Relaxed structures: amorphous Ge29As8S35Se28

A learned potential made each cell by melting and quenching, and DFT then relaxed it at 0 K.

A cell of the glass, with its volume free (8 As, 29 Ge, 35 S and 28 Se atoms), relaxed in r2SCAN+rVV10:
100
Lattice="14.2579 0 0 0 14.2579 0 0 0 14.2579" pbc="T T T"
Ge 6.865 5.09 0.416
Ge 13.903 3.024 0.518
Se 5.374 13.911 0.647
S 1.82 3.442 1.017
Se 12.821 1.063 1.076
S 9.013 4.655 1.222
S 12.792 4.859 1.215
S 6.667 7.072 1.442
Ge 1.585 13.002 1.449
Se 5.754 3.354 1.501
Se 3.203 11.232 1.485
Se 13.941 11.611 1.589
Ge 8.407 6.379 2.651
Ge 7.908 3.019 2.752
S 9.81 8.005 2.851
S 1.776 0.235 3.049
Ge 13.941 1.273 3.251
Ge 13.084 5.076 3.405
S 13.305 7.299 3.632
Ge 13.303 12.004 3.854
S 11.755 10.52 4.301
S 11.109 4.888 4.44
S 7.932 4.999 4.382
S 6.577 10.753 4.365
Se 12.391 14.068 4.437
Ge 11.206 7.148 4.459
Se 0.376 3.655 4.558
S 5.536 7.416 4.601
S 7.205 0.142 4.942
Se 1.032 11.54 5.122
Se 4.862 3.972 5.404
Se 2.237 7.161 5.378
Ge 5.899 9.236 5.845
Ge 7.347 12.295 5.799
As 6.297 5.832 6.003
Ge 12.948 9.514 6.087
Ge 0.969 5.341 6.231
S 9.91 1.852 6.276
Se 10.697 8.207 6.426
Se 9.534 12.119 6.666
Se 3.88 0.873 6.848
As 7.765 1.199 6.83
S 4.03 10.005 6.801
S 13.349 6.136 7.167
Ge 0.227 12.333 7.199
S 7.489 8.786 7.334
S 0.112 0.376 7.352
Ge 3.914 3.177 7.429
Ge 2.982 8.102 7.36
S 12.695 11.292 7.817
Se 6.245 12.362 7.899
Se 1.887 4.165 8.136
Ge 2.128 0.134 8.234
As 8.391 13.404 8.335
Ge 10.567 2.04 8.378
Se 4.552 6.569 8.407
S 2.135 12.205 8.482
S 1.39 8.859 8.752
Ge 13.915 7.411 8.866
S 12.121 3.579 8.97
S 11.303 0.052 9.105
Ge 6.267 8.14 9.083
S 5.314 3.319 9.202
S 11.999 8.417 9.526
Se 8.802 3.057 9.688
S 8.021 7.256 10.158
Ge 13.173 0.914 10.281
Se 5.101 9.766 10.296
Se 2.257 1.282 10.417
Ge 4.653 1.74 10.628
S 14.153 6.199 10.737
Ge 10.82 3.638 10.805
Se 6.038 14.092 10.929
S 13.915 13.012 11.145
Ge 12.267 7.215 11.393
S 9.407 10.918 11.419
As 9.433 0.479 11.627
Se 3.156 5.208 11.837
As 11.656 10.752 11.903
Se 3.153 11.776 11.876
Ge 1.587 13.512 12.028
Se 10.688 5.575 12.136
As 2.503 7.539 12.24
Se 11.435 1.717 12.264
As 7.763 7.448 12.373
Ge 5.758 8.979 12.445
S 6.694 5.418 12.505
S 14.104 3.512 12.595
S 4.799 2.587 12.665
As 9.198 12.573 12.975
Ge 6.207 0.879 13.091
Se 11.957 8.705 13.205
Se 8.404 1.619 13.539
Ge 1.549 4.737 13.466
S 6.362 10.819 13.581
S 4.116 8.158 13.71
Ge 4.468 11.964 13.912
Se 11.355 12.071 13.92
S 1.787 0.235 13.978
Se 1.013 6.959 14.065

A cell of the glass, with its volume free (8 As, 29 Ge, 35 S and 28 Se atoms), relaxed in r2SCAN+rVV10:
100
Lattice="14.0283 0 0 0 14.0283 0 0 0 14.0283" pbc="T T T"
Ge 2.513 5.944 0.198
Se 11.456 12.7 0.538
Se 0.287 5.214 0.617
S 5.31 1.082 0.68
S 2.585 8.084 0.78
Ge 13.818 12.683 0.764
Se 4.393 4.796 1.209
Ge 9.217 7.06 1.214
Se 11.387 8.088 1.402
S 0.345 0.65 1.632
Se 9.211 4.636 1.703
S 3.239 12.535 1.675
S 7.848 8.675 2.039
S 0.091 10.844 2.039
S 8.564 13.792 2.41
Ge 3.842 7.76 2.675
Ge 2.171 0.155 2.754
Ge 10.599 13.042 2.75
Ge 2.071 11.164 2.997
Se 3.037 2.247 3.174
Se 11.89 0.861 3.637
Ge 11.681 7.473 3.63
S 3.18 9.608 4.01
Ge 8.952 1.322 4.131
S 12.556 5.438 4.071
Se 2.376 5.914 4.077
S 10.73 11.233 4.074
Se 6.745 2.756 4.225
Ge 7.846 8.52 4.229
S 5.315 13.424 4.268
S 13.473 8.654 4.353
Se 6.229 6.757 4.598
Ge 4.796 1.551 4.7
Se 1.539 12.811 4.784
Ge 8.077 5.027 4.902
Ge 0.261 6.624 4.856
S 7.145 10.545 4.896
Se 9.855 7.62 5.213
Ge 9.03 11.705 5.467
S 13.943 2.475 5.817
Ge 3.787 13.029 5.819
Ge 12.041 1.273 5.965
S 8.761 13.835 5.956
Ge 3.918 6.666 6.156
S 4.348 4.409 6.393
Se 3.66 1.15 6.772
Se 10.422 2.813 6.798
S 0.462 6.565 7.085
S 8.059 5.104 7.208
Se 1.126 10.066 7.214
S 4.285 11.392 7.244
S 12.373 13.599 7.371
S 9.654 10.836 7.455
As 13.311 8.456 7.564
Ge 6.034 4.541 7.857
S 6.511 8.821 7.861
Se 6.085 12.513 7.942
As 0.087 2.975 7.97
Ge 7.625 10.697 8.358
As 11.758 3.733 8.552
Ge 13.826 0.638 8.746
Se 6.581 2.423 8.781
S 1.669 13.407 8.918
Ge 0.87 11.33 9.193
S 5.199 5.999 9.332
S 2.976 3.013 9.622
Ge 6.738 7.585 9.717
Se 9.642 0.402 9.805
Se 8.991 6.734 9.761
Se 13.491 7.582 9.826
Se 12.626 11.337 9.865
Ge 11.302 2.022 10.381
Ge 4.945 2.306 10.456
S 7.971 10.88 10.549
Se 2.387 10.149 10.591
S 13.106 0.765 10.847
As 5.702 10.809 10.942
S 4.715 0.159 11.073
S 13.886 4.066 11.219
Ge 12.755 9.386 11.16
Ge 2.057 3.831 11.484
Se 5.569 8.475 11.592
As 8.419 1.316 11.668
Se 2.842 6.036 11.878
Ge 9.933 7.304 11.858
S 10.702 9.377 12.03
S 5.617 3.661 12.08
As 13.714 6.026 12.407
Se 11.32 5.492 12.512
Se 0.862 12.712 12.687
Se 10.374 2.228 12.83
S 8.026 13.502 12.837
As 1.78 10.505 12.885
Ge 5.814 13.759 12.972
S 2.325 2.357 13.141
S 13.877 9.301 13.074
S 8.233 7.341 13.268
Se 5.357 11.436 13.286
As 8.626 3.769 13.644
Ge 4.38 2.906 13.768

A cell of the glass, with its volume free (8 As, 29 Ge, 35 S and 28 Se atoms), relaxed in r2SCAN+rVV10:
100
Lattice="14.3105 0 0 0 14.3105 0 0 0 14.3105" pbc="T T T"
Se 8.975 8.194 0.095
As 8.841 11.788 0.159
Ge 1.421 2.838 0.581
S 2.423 6.465 0.552
Ge 4.257 10.487 0.61
S 1.513 0.585 0.722
Ge 1.397 8.427 0.817
Ge 12.923 12.311 0.761
Se 11.995 10.099 0.889
S 11.378 13.946 0.858
Se 5.033 0.725 0.987
S 3.489 3.7 1.029
S 6.006 11.603 1.472
Se 14.17 3.865 2.031
S 2.589 9.91 1.991
S 8.115 2.719 2.189
Ge 3.062 0.395 2.302
Ge 1.163 5.836 2.294
Se 6.379 6.191 2.371
Se 14.083 7.758 2.432
S 14.161 12.404 2.635
Ge 6.428 1.367 2.722
S 8.166 9.64 3.088
Ge 3.327 3.601 3.228
S 9.894 6.514 3.293
S 10.583 11.984 3.283
Ge 5.364 12.311 3.446
Ge 7.179 4.295 3.493
S 3.175 12.814 3.475
Ge 7.918 7.514 3.637
S 2.428 1.732 3.99
S 2.55 5.459 4.099
Ge 12.477 12.89 4.051
Se 7.09 13.9 4.064
Se 12.499 0.945 4.241
S 5.387 3.004 4.166
As 10.778 10.485 4.986
S 5.312 10.84 5.121
S 11.809 4.296 5.23
Ge 7.399 10.042 5.185
Ge 9.957 5.5 5.26
S 8.02 4.409 5.553
Se 7.191 7.774 5.881
S 12.508 11.659 5.92
Se 14.028 7.104 5.978
S 0.299 3.079 6.189
Se 8.931 11.366 6.362
As 4.582 0.086 6.453
Ge 13.304 1.247 6.471
Ge 12.372 5.716 6.897
Se 2.863 8.669 7.003
Se 0.476 13.792 6.953
S 10.377 6.742 7.059
S 3.427 12.645 7.408
Se 11.23 1.548 7.603
Se 6.637 13.818 7.618
Se 3.569 1.758 7.897
Ge 1.147 7.267 7.86
Ge 0.467 3.868 8.258
S 2.16 5.286 8.343
As 1.975 0.189 8.752
Ge 5.201 12.399 8.802
S 12.838 4.805 8.865
S 5.66 10.205 8.858
Ge 3.541 9.352 9.164
S 6.982 3.543 9.531
Se 0.013 8.24 9.635
Ge 11.24 0.692 9.81
Se 0.664 2.06 9.804
S 12.368 13.114 9.797
S 9.014 0.334 10.003
Se 2.257 11.081 10.168
Se 3.731 7.611 10.692
Ge 8.38 2.313 10.847
S 9.398 7.041 10.84
S 4.928 13.276 10.821
As 7.136 7.245 11.03
As 10.368 3.78 11.224
Se 11.69 10.092 11.266
Ge 1.358 7.02 11.36
Ge 5.869 3.853 11.457
S 3.685 4.129 11.495
Se 11.934 2.013 11.645
As 4.235 11.269 11.646
Ge 2.563 2.108 11.747
Ge 11.925 12.422 11.932
Se 6.818 1.998 12.622
S 6.564 5.708 12.571
Se 7.436 11.267 12.574
S 0.836 3.294 12.86
Ge 10.061 6.696 12.946
Ge 7.217 8.924 12.931
Se 0.798 9.224 12.938
Ge 12.653 9.131 13.148
Se 14.076 12.668 13.055
S 12.285 6.934 13.19
As 10.021 13.521 13.388
Se 9.897 4.373 13.491
S 3.268 11.973 13.534
Se 5.123 8.46 14.089

A cell of the glass, with its volume free (8 As, 29 Ge, 35 S and 28 Se atoms), relaxed in r2SCAN+rVV10:
100
Lattice="14.0067 0 0 0 14.0067 0 0 0 14.0067" pbc="T T T"
Se 4.856 2.717 0.014
S 13.855 3.298 0.041
Ge 8.7 2.725 0.122
S 9.934 11.266 0.313
Se 12.605 13.434 0.341
Ge 11.88 8.074 0.574
S 12.483 5.938 0.847
S 13.598 9.507 0.751
Se 7.923 4.785 1.02
Ge 8.722 9.545 1.08
Ge 6.165 11.964 1.117
S 3.984 11.363 1.235
Se 10.206 1.659 1.545
Se 6.793 0.135 1.753
Ge 5.85 3.921 1.787
S 10.242 8.303 2.166
Se 4.502 5.776 2.313
S 7.381 10.68 2.583
Se 2.368 8.121 2.759
Ge 0.403 9.409 2.815
S 0.859 11.587 3.199
Ge 9.294 12.672 3.17
Ge 3.081 11.876 3.267
Se 3.48 0.191 3.519
S 0.135 1.684 3.457
As 5.929 7.379 3.538
S 5.982 2.571 3.58
Ge 9.61 2.98 3.591
S 11.58 4.326 3.844
As 7.774 5.697 4.165
Se 12.746 8.451 4.194
S 10.521 11.076 4.397
S 10.847 1.104 4.709
Ge 12.523 2.592 4.745
S 0.937 5.414 4.816
Ge 1.654 0.915 4.881
Ge 3.155 8.728 4.915
S 4.053 10.79 4.956
As 5.95 4.209 5.141
Se 8.019 13.428 5.386
S 4.819 7.374 5.512
Ge 0.052 7.25 5.745
S 2.654 2.607 5.97
S 8.675 6.441 6.094
S 0.879 13.232 6.136
Ge 9.582 11.788 6.241
S 7.378 3.023 6.465
Ge 0.97 3.992 6.534
S 1.621 8.639 6.555
Ge 9.638 0.913 6.841
S 13.127 2.812 6.884
Se 4.537 13.781 7.096
Se 8.308 10.043 7.228
Se 12.31 6.797 7.321
Ge 8.12 4.817 7.54
Se 10.941 12.932 7.735
Ge 2.339 13.253 7.817
S 6.396 5.904 8.485
Se 1.611 5.05 8.561
Se 4.306 3.276 8.67
S 9.854 4.111 8.745
Se 2.093 11.088 8.822
S 7.699 13.575 9.04
S 1.438 0.789 9.132
Ge 7.775 11.315 9.14
Ge 13.664 6.266 9.182
Ge 5.502 13.256 9.172
Se 3.679 7.485 9.344
S 5.565 11.036 9.528
Ge 3.168 1.765 10.076
Ge 5.618 4.596 10.145
S 0.144 8.297 10.055
Ge 8.926 4.436 10.785
Se 12.488 4.985 10.839
Se 9.223 10.436 10.76
S 7.111 3.105 10.852
Se 8.571 6.737 10.869
S 4.591 0.257 10.958
Ge 2.009 7.685 11.052
As 5.253 8.076 11.086
As 2.501 11.673 11.137
S 12.878 1.193 11.191
S 2.173 3.06 11.568
S 0.373 11.481 11.751
As 11.898 13.336 12.045
Se 5.118 5.888 12.136
Se 9.53 0.086 12.169
Se 3.276 9.385 12.233
Se 10.268 3.415 12.442
Se 11.158 8.426 12.442
Ge 0.58 1.813 12.557
Ge 8.72 11.885 12.573
Se 1.742 6.237 12.91
S 6.483 11.674 12.928
Ge 13.558 5.28 12.979
Ge 9.328 6.824 13.202
Se 2.009 0.228 13.578
As 6.7 1.251 13.592
S 7.517 8.358 13.739
As 0.678 12.262 13.95

A cell of the glass, with its volume free (8 As, 29 Ge, 35 S and 28 Se atoms), relaxed in r2SCAN+rVV10:
100
Lattice="14.2851 0 0 0 14.2851 0 0 0 14.2851" pbc="T T T"
S 13.949 8.633 0.074
S 6.35 0.164 0.225
Ge 14.04 13.271 0.257
S 11.859 13.492 0.739
S 3.903 3.62 0.803
S 8.552 11.324 0.967
Ge 0.887 7.045 1.064
S 2.958 7.835 1.37
S 4.896 11.317 1.398
S 11.545 5.828 1.564
Se 1.114 12.059 1.783
Ge 5.999 0.419 2.427
Ge 6.889 11.376 2.432
Ge 5.093 3.778 2.7
As 9.807 6.649 2.71
Ge 12.069 0.074 2.778
S 6.883 2.455 2.754
S 10.494 8.841 2.787
S 10.248 1.357 2.95
S 5.935 5.836 2.937
Se 14.171 1.176 2.984
Se 3.701 0.417 3.063
Se 0.497 6.28 3.258
Ge 2.536 7.463 3.554
Se 6.793 9.301 3.661
Ge 0.374 13.236 3.718
Se 7.476 13.334 3.652
S 12.541 3.883 4.118
Se 12.446 12.587 4.323
Ge 9.042 9.402 4.367
Se 3.598 3.731 4.539
Ge 4.296 6.012 4.462
Ge 10.807 2.592 4.719
Se 2.186 9.521 4.732
As 10.769 5.891 4.939
S 4.807 11.694 4.94
Se 12.884 8.361 5.056
Se 9.078 4.151 5.151
Ge 3.709 13.567 5.197
Se 9.493 11.348 5.549
S 1.52 13.115 5.607
Se 9.348 7.67 6.122
As 13.451 4.44 6.155
Ge 0.689 8.484 6.24
S 5.263 6.88 6.251
S 11.447 1.273 6.364
Ge 5.042 10.157 6.705
S 1.555 6.443 6.81
Se 4.361 0.761 6.932
Se 0.512 2.627 6.866
As 11.408 8.868 6.944
Ge 7.604 11 7.194
As 12.55 2.728 7.714
Ge 3.601 6.638 7.746
S 7.519 13.199 7.688
Se 0.359 9.937 8.069
S 12.031 7.112 8.259
S 11.271 12.652 8.339
Ge 5.393 13.392 8.324
Se 4.186 11.439 8.605
S 8.739 9.9 8.94
Se 4.094 4.686 8.968
S 9.225 1.066 9.387
S 3.82 8.135 9.372
Ge 13.341 8.486 9.45
Ge 10.4 11.118 9.72
Se 1.689 14.244 9.955
Ge 10.844 13.991 10.091
S 5.641 14.258 10.386
Ge 4.732 6.406 10.527
S 6.886 3.401 10.627
Se 7.028 7.02 10.595
S 12.606 0.947 10.691
Se 10.597 4.172 10.742
Se 0.545 7.251 10.802
Se 12.131 9.91 10.843
Ge 8.914 2.546 11.018
Ge 3.631 0.173 11.326
S 9.995 12.474 11.482
Ge 0.048 14.127 11.677
Se 3.558 2.489 11.825
S 11.463 6.869 12.262
S 6.495 11.538 12.292
As 5.83 2.741 12.53
Se 3.572 6.047 12.541
S 9.192 9.035 12.625
Se 13.98 11.975 12.567
As 11.438 3.257 12.821
Ge 13.587 7.055 12.804
Ge 7.729 7.353 12.841
S 3.306 12.989 13.015
Se 9.483 1.854 13.21
S 0.479 0.917 13.61
Ge 7.557 10.144 13.651
As 5.29 4.856 13.78
Ge 10.695 5.405 13.797
Se 0.345 5.228 13.904
S 8.462 5.507 13.894
Ge 5.315 12.583 13.869
S 6.274 8.38 14.191

A cell of the glass, with its volume free (8 As, 29 Ge, 35 S and 28 Se atoms), relaxed in r2SCAN+rVV10:
100
Lattice="14.3769 0 0 0 14.3769 0 0 0 14.3769" pbc="T T T"
S 5.304 2.681 0.197
Ge 1.908 13.307 0.298
Se 11.177 4.037 0.402
Se 11.999 11.089 0.514
S 2.386 11.304 1.079
Ge 12.895 13.123 1.199
Se 11.049 0.361 1.355
As 9.049 4.506 1.496
Se 5.48 6.254 1.52
Ge 0.703 8.583 1.598
Se 0.032 2.481 1.683
Se 13.47 6.646 1.684
Ge 3.153 5.827 1.849
S 2.805 0.202 1.86
S 8.344 2.392 1.905
Ge 12.116 2.591 1.989
S 10.229 8.519 2.433
S 5.661 12.193 2.5
Ge 3.476 12.542 2.65
Ge 11.312 10.423 2.687
S 2.498 7.687 2.817
Se 2.955 3.821 3.132
Ge 12.201 7.738 3.286
S 13.422 13.253 3.356
As 0.597 4.078 3.478
S 13.104 9.752 3.832
Se 9.946 11.975 3.819
As 11.267 13.956 3.773
Se 11.252 3.048 4.158
As 6.488 12.327 4.625
Se 7.76 14.369 4.739
Se 2.628 11.988 4.759
Se 4.095 1.116 4.858
Se 6.46 3.596 4.907
Se 11.671 6.625 5.292
Se 0.731 2.585 5.37
Ge 4.436 13.347 5.558
As 8.224 5.066 5.677
Ge 12.82 2.517 5.935
S 0.799 7.781 6.038
As 6.557 1.56 6.231
Se 6.884 6.965 6.179
Se 3.328 5.39 6.535
S 12.45 0.447 6.707
Ge 13.049 7.97 6.686
S 12.323 10.064 7.047
S 12.106 4.155 7.3
Se 8.762 1.814 7.468
Se 2.788 10.089 7.508
S 6.568 10.138 7.577
Ge 5.312 6.016 7.701
As 1.497 6.381 7.722
S 4.76 13.318 7.797
Ge 8.271 4.038 7.93
Ge 4.734 11.16 8.296
S 9.358 8.432 8.413
Se 9.519 12.212 8.476
S 0.444 2.016 8.737
S 6.178 4.235 8.738
S 12.726 7.226 8.782
Ge 12.966 0.697 8.886
Ge 2.811 8.133 8.931
Ge 11.453 9.071 8.861
Ge 8.256 10.259 9.079
Ge 11.537 3.671 9.421
S 4.864 7.428 9.39
Se 13.222 12.897 9.725
S 2.04 13.666 9.686
Se 9.574 4.903 9.766
S 11.279 1.547 10.03
Ge 10.999 12.21 10.307
S 2.315 4.741 10.452
Se 4.557 1.952 10.635
Ge 0.596 3.308 10.576
S 4.51 10.849 10.571
S 6.843 13.367 10.662
Se 13.063 4.58 11.022
Se 11.665 10.034 10.993
Ge 2.628 12.031 11.047
Ge 2.708 0.738 11.243
Ge 1.956 8.643 11.228
S 7.743 9.889 11.175
S 0.975 10.705 11.466
S 5.287 5.262 12.049
S 0.252 7.468 12.039
As 3.624 3.751 12.085
Ge 6.396 11.554 12.077
Ge 8.198 14.21 12.166
S 1.066 1.862 12.256
Se 8.38 2.201 12.266
Se 10.324 13.145 12.373
S 3.331 13.44 12.786
S 3.423 8.419 12.868
S 8.172 5.019 13.839
Ge 1.578 7.499 13.895
S 14.242 13.754 13.913
Ge 5.955 4.794 14.139
S 2.11 5.314 14.323
Ge 7.356 1.782 14.363
Se 7.274 13.81 14.359
